Orthorhombic Y3TlZnAs2P2 from first principles

Y3TlZnAs2P2 was derived from Y3TlZnP4 (P-43m; itself a randomly generated crystal) by replacing 50% of the P by As in an ordered pattern.

Method
The geometry is from PBE (GPAW, 550 eV cutoff) under symmetry constraints. Single-point runs followed with the hybrid HSE06@PBE (GPAW) and GLLB-SC (GPAW). Values from the machine-learned potential PET-OMat-S follow a separate relaxation.

Computing times, on virtual CPUs of a shared server
Method | k-points | One run
PBE (GPAW) | 4×4×4 | 2.6 min on 2 CPUs
GLLB-SC (GPAW) | 4×4×4 | 1.8 min on 2 CPUs
HSE06@PBE (GPAW) | 2×2×2 | 75 s on 2 CPUs
PET-OMat-S | n/a | under 1 s on 1 CPU
One run is the wall time to compute the 9-atom cell from scratch, at fixed geometry with those k-points, plus any analysis of its bands, orbitals and charges, which differs between methods.

Spin-orbit coupling is left out of the properties listed below, though the crystal holds Tl. The formation energy's elemental references include orthorhombic P.

Structure
{"space_group": "Cmm2 (No. 35)", "abc_angstrom": [9.134, 9.431, 6.553], "angles": [90, 90, 90], "sites": [["As", "4d", 0.2341, 0, 0.2229], ["P", "4e", 0, 0.2155, 0.7744], ["Zn", "2a", 0, 0, 0.9941], ["Y", "2a", 0, 0, 0.5004], ["Y", "4c", 0.25, 0.25, 0.9929], ["Tl", "2b", 0, 0.5, 0.5251]]}

Tl has 2 As at 3.13 and 2 P at 3.14 Å.

Properties
Band gap (eV): PBE gives 0.95, HSE06@PBE gives 1.36, GLLB-SC gives 1.81
Formation energy (eV/atom): PBE gives −0.804, PET-OMat-S gives −0.793
Volume per atom (Å³): PBE gives 31.36, PET-OMat-S gives 31.64
Bulk modulus (GPa): PET-OMat-S gives 37
Harmonic-mean electron mass (m_e): PBE gives 0.725, GLLB-SC gives 0.711

In PBE the gap is indirect; the conduction edge is mainly Y d.

Stability
At 0 K, PET-OMat-S finds no imaginary vibration in a supercell of 72 atoms.